Relaxed crystal structures

NaSc2S3 (C2/m), relaxed in r2SCAN:
{"group": "C2/m", "cell": {"a": 6.483, "b": 11.207, "c": 6.558, "beta": 109.25}, "sites": [["Na", "4g", 0, 0.1659, 0], ["Sc", "2b", 0, 0.5, 0], ["Sc", "2c", 0, 0, 0.5], ["Sc", "4h", 0, 0.3301, 0.5], ["S", "4i", 0.2656, 0, 0.2635], ["S", "8j", 0.2487, 0.3382, 0.2616]]}
